Relaxed surfaces of PrNO4 (P-62c)

Miller indices refer to the conventional cell with roughly a = 6.9 Å, c = 11.0 Å. A slab's termination, or an adsorbate's site, needn't be the most stable one. Unless it was free, the lattice is the bulk crystal's, which may come from another functional.

A (10-12) slab (18 N, 72 O and 18 Pr atoms), relaxed in r2SCAN with the first 38 atoms held:
108
Lattice="6.9056 0 0 0 16.2201 0 0 0 27.4215" pbc="T T F"
N 4.767 9.39 11.563
N 1.314 1 11.819
O 5.296 0.647 12.142
O 3.453 12.338 12.111
O 0.993 2.128 12.249
O 1.534 7.08 12.216
Pr 2.292 4.473 12.352
Pr 5.744 12.583 12.352
O 1.953 0.209 12.544
O 4.379 14.931 12.453
O 0 4.692 12.618
O 4.446 9.72 12.724
N 4.687 16.065 12.878
N 0.905 7.814 13.006
O 6.563 7.827 12.995
O 4.379 5.812 13.378
O 1.534 13.663 13.615
O 3.453 2.99 13.711
Pr 5.775 2.99 13.711
O 0 11.1 13.711
Pr 2.322 11.1 13.711
O 1.534 8.538 13.807
O 4.379 0.168 14.044
N 0.905 14.386 14.415
O 6.563 14.374 14.427
N 4.687 6.136 14.544
O 4.446 12.48 14.698
O 0 1.288 14.804
O 1.953 5.771 14.878
O 4.379 7.269 14.969
Pr 2.292 1.507 15.069
Pr 5.744 9.617 15.069
O 0.993 3.852 15.172
O 1.534 15.12 15.206
O 5.296 5.333 15.279
O 3.453 9.862 15.311
N 1.314 4.98 15.602
N 4.767 12.81 15.859
O 5.988 6.911 7
N 5.83 5.684 7.257
O 0.064 0.298 8.032
O 1.533 3.234 8.239
O 1.854 5.364 8.169
O 4.879 11.457 8.176
O 0.817 15.255 8.331
O 5.442 5.421 8.422
O 3.641 8.454 8.426
Pr 5.708 8.891 8.398
Pr 2.258 0.836 8.569
N 1.453 4.362 8.768
N 4.366 12.29 8.928
O 3.135 12.445 8.991
O 4.771 1.877 9.259
O 1.066 10.182 9.262
O 5.123 13.012 9.669
O 3.473 15.534 9.661
Pr 2.305 7.368 9.756
O 6.876 7.554 9.788
Pr 5.797 15.518 9.821
O 0.96 4.466 9.934
N 4.368 2.539 10.244
N 1.289 10.558 10.413
O 3.133 2.535 10.502
O 0.965 0.672 10.657
O 3.483 5.64 10.781
O 5.383 10.197 10.831
O 0.906 11.699 10.801
Pr 5.772 5.88 10.915
O 5.158 3.173 10.959
Pr 2.305 13.948 10.968
O 4.456 8.263 11.141
O 1.899 9.81 11.221
O 0.047 14.252 11.291
O 0.047 7.949 16.13
O 1.899 12.39 16.2
O 4.456 13.937 16.28
Pr 5.772 0.1 16.507
O 5.158 2.807 16.463
Pr 2.305 8.252 16.454
O 3.483 0.34 16.64
O 0.906 10.501 16.62
O 5.383 12.004 16.59
O 0.965 5.308 16.764
O 3.133 3.445 16.92
N 1.289 11.642 17.008
N 4.368 3.441 17.178
O 0.96 1.514 17.487
Pr 5.797 6.682 17.601
O 6.876 14.646 17.633
Pr 2.305 14.832 17.666
O 3.473 6.667 17.761
O 5.123 9.188 17.753
O 4.771 4.103 18.163
O 1.066 12.019 18.16
O 3.135 9.756 18.431
N 4.366 9.911 18.494
N 1.453 1.618 18.654
Pr 2.258 5.144 18.853
O 5.442 0.559 18.999
Pr 5.708 13.31 19.023
O 3.641 13.746 18.996
O 0.817 6.945 19.091
O 1.533 2.746 19.183
O 4.879 10.743 19.246
O 1.854 0.616 19.253
O 0.064 5.682 19.39
N 5.83 0.296 20.164
O 5.988 15.29 20.421

A (10-10) slab (12 N, 48 O and 12 Pr atoms), relaxed in r2SCAN:
72
Lattice="6.9056 0 0 0 10.9559 0 0 0 26.152" pbc="T T F"
O 4.268 1.654 7.583
O 4.268 3.824 7.583
O 2.734 8.217 7.582
N 3.998 8.217 7.782
O 4.587 7.127 7.875
O 4.587 9.307 7.875
N 4.59 2.739 8.12
Pr 2.341 0.042 8.195
Pr 2.341 5.436 8.195
O 0.23 0.3 8.253
O 0.23 5.178 8.253
O 2.017 2.739 8.914
O 5.233 2.739 9.194
O 1.128 7.141 9.815
O 1.128 9.293 9.815
N 1.37 2.739 9.985
Pr 5.843 5.494 10.029
Pr 5.843 10.94 10.029
O 3.466 0.015 10.109
O 3.466 5.463 10.109
N 1.429 8.217 10.367
O 1.045 1.664 10.525
O 1.045 3.814 10.525
O 5.308 8.217 10.648
O 2.022 8.217 11.467
N 4.745 8.217 11.769
O 5.043 1.659 11.97
O 3.168 2.739 12.047
N 4.414 2.739 11.992
O 5.043 3.819 11.97
Pr 2.325 5.48 12.138
O 0.045 5.822 12.06
O 0.045 10.612 12.06
Pr 2.325 10.954 12.138
O 4.46 7.138 12.326
O 4.46 9.296 12.326
O 1.007 1.66 13.826
O 1.007 3.818 13.826
Pr 5.778 0.002 14.014
Pr 5.778 5.476 14.014
O 3.498 0.344 14.092
O 3.498 5.134 14.092
O 6.621 8.217 14.105
O 1.59 7.137 14.182
N 0.961 8.217 14.16
O 1.59 9.297 14.182
N 1.292 2.739 14.383
O 5.475 2.739 14.685
O 1.855 2.739 15.504
O 4.497 7.142 15.627
O 4.497 9.292 15.627
N 4.882 2.739 15.785
O 0.013 5.493 16.043
O 0.013 10.941 16.043
Pr 2.39 0.016 16.123
Pr 2.39 5.462 16.123
N 4.823 8.217 16.167
O 4.581 1.663 16.337
O 4.581 3.815 16.337
O 1.78 8.217 16.958
O 5.47 8.217 17.238
O 3.683 5.778 17.899
O 3.683 10.655 17.899
Pr 5.794 5.52 17.957
N 1.137 8.217 18.032
Pr 5.794 10.914 17.957
O 1.134 1.649 18.277
O 1.134 3.829 18.277
N 0.546 2.739 18.37
O 6.187 2.739 18.57
O 0.816 7.132 18.569
O 0.816 9.301 18.569

A (10-10) slab (18 N, 72 O and 18 Pr atoms), relaxed in r2SCAN with the first 48 atoms held:
108
Lattice="6.9056 0 0 0 10.9559 0 0 0 32.1324" pbc="T T F"
Pr 2.292 0 12.097
Pr 2.292 5.478 12.097
O 0 5.822 12.079
O 0 10.612 12.079
O 4.379 7.138 12.392
O 4.379 9.296 12.392
O 0.926 1.66 13.76
O 0.926 3.818 13.76
Pr 5.744 0 14.055
O 3.453 0.344 14.073
O 3.453 5.134 14.073
Pr 5.744 5.478 14.055
O 1.534 7.138 14.112
N 0.905 8.217 14.119
O 6.563 8.217 14.136
O 1.534 9.296 14.112
N 1.234 2.739 14.309
O 5.405 2.739 14.804
O 1.843 2.739 15.398
O 4.446 7.138 15.715
O 4.446 9.296 15.715
N 4.767 2.739 15.876
O 0 0 16.066
Pr 2.322 0 16.066
O 0 5.478 16.066
Pr 2.322 5.478 16.066
N 4.767 8.217 16.256
O 4.446 1.66 16.417
O 4.446 3.818 16.417
O 1.843 8.217 16.734
O 5.405 8.217 17.328
N 1.234 8.217 17.823
O 1.534 1.66 18.021
N 0.905 2.739 18.013
O 6.563 2.739 17.997
O 1.534 3.818 18.021
Pr 5.744 0 18.077
Pr 5.744 5.478 18.077
O 3.453 5.822 18.06
O 3.453 10.612 18.06
O 0.926 7.138 18.372
O 0.926 9.296 18.372
O 4.379 1.66 19.741
O 4.379 3.818 19.741
Pr 2.292 0 20.035
Pr 2.292 5.478 20.035
O 0 0.344 20.053
O 0 5.134 20.053
O 4.219 1.655 7.565
O 4.219 3.823 7.565
O 2.699 8.217 7.576
N 3.966 8.217 7.776
O 4.553 7.127 7.87
O 4.553 9.306 7.87
N 4.54 2.739 8.104
Pr 2.299 0.038 8.172
Pr 2.299 5.44 8.172
O 0.191 0.304 8.257
O 0.191 5.174 8.257
O 1.976 2.739 8.91
O 5.178 2.739 9.18
O 1.067 7.14 9.803
O 1.067 9.293 9.803
N 1.326 2.739 9.977
Pr 5.808 5.495 10.041
Pr 5.808 10.939 10.041
O 3.432 0.004 10.081
O 3.432 5.474 10.081
N 1.379 8.217 10.349
O 0.998 1.665 10.518
O 0.998 3.813 10.518
O 5.233 8.217 10.712
O 1.994 8.217 11.434
N 4.667 8.217 11.83
O 4.998 1.659 11.976
O 3.123 2.739 12.022
N 4.37 2.739 11.988
O 4.998 3.819 11.976
O 3.123 8.217 20.111
N 4.37 8.217 20.145
O 4.998 7.137 20.157
O 4.998 9.297 20.157
N 4.667 2.739 20.302
O 1.994 2.739 20.698
O 5.233 2.739 21.42
O 0.998 7.143 21.615
O 0.998 9.291 21.615
N 1.379 2.739 21.783
Pr 5.808 0.017 22.092
O 3.432 5.482 22.052
Pr 5.808 5.461 22.092
O 3.432 10.952 22.052
N 1.326 8.217 22.155
O 1.067 1.662 22.33
O 1.067 3.816 22.33
O 5.178 8.217 22.952
O 1.976 8.217 23.223
O 0.191 5.782 23.876
O 0.191 10.652 23.876
Pr 2.299 5.516 23.961
N 4.54 8.217 24.028
Pr 2.299 10.918 23.961
O 4.553 1.649 24.262
O 4.553 3.828 24.262
N 3.966 2.739 24.356
O 2.699 2.739 24.556
O 4.219 7.133 24.567
O 4.219 9.301 24.567
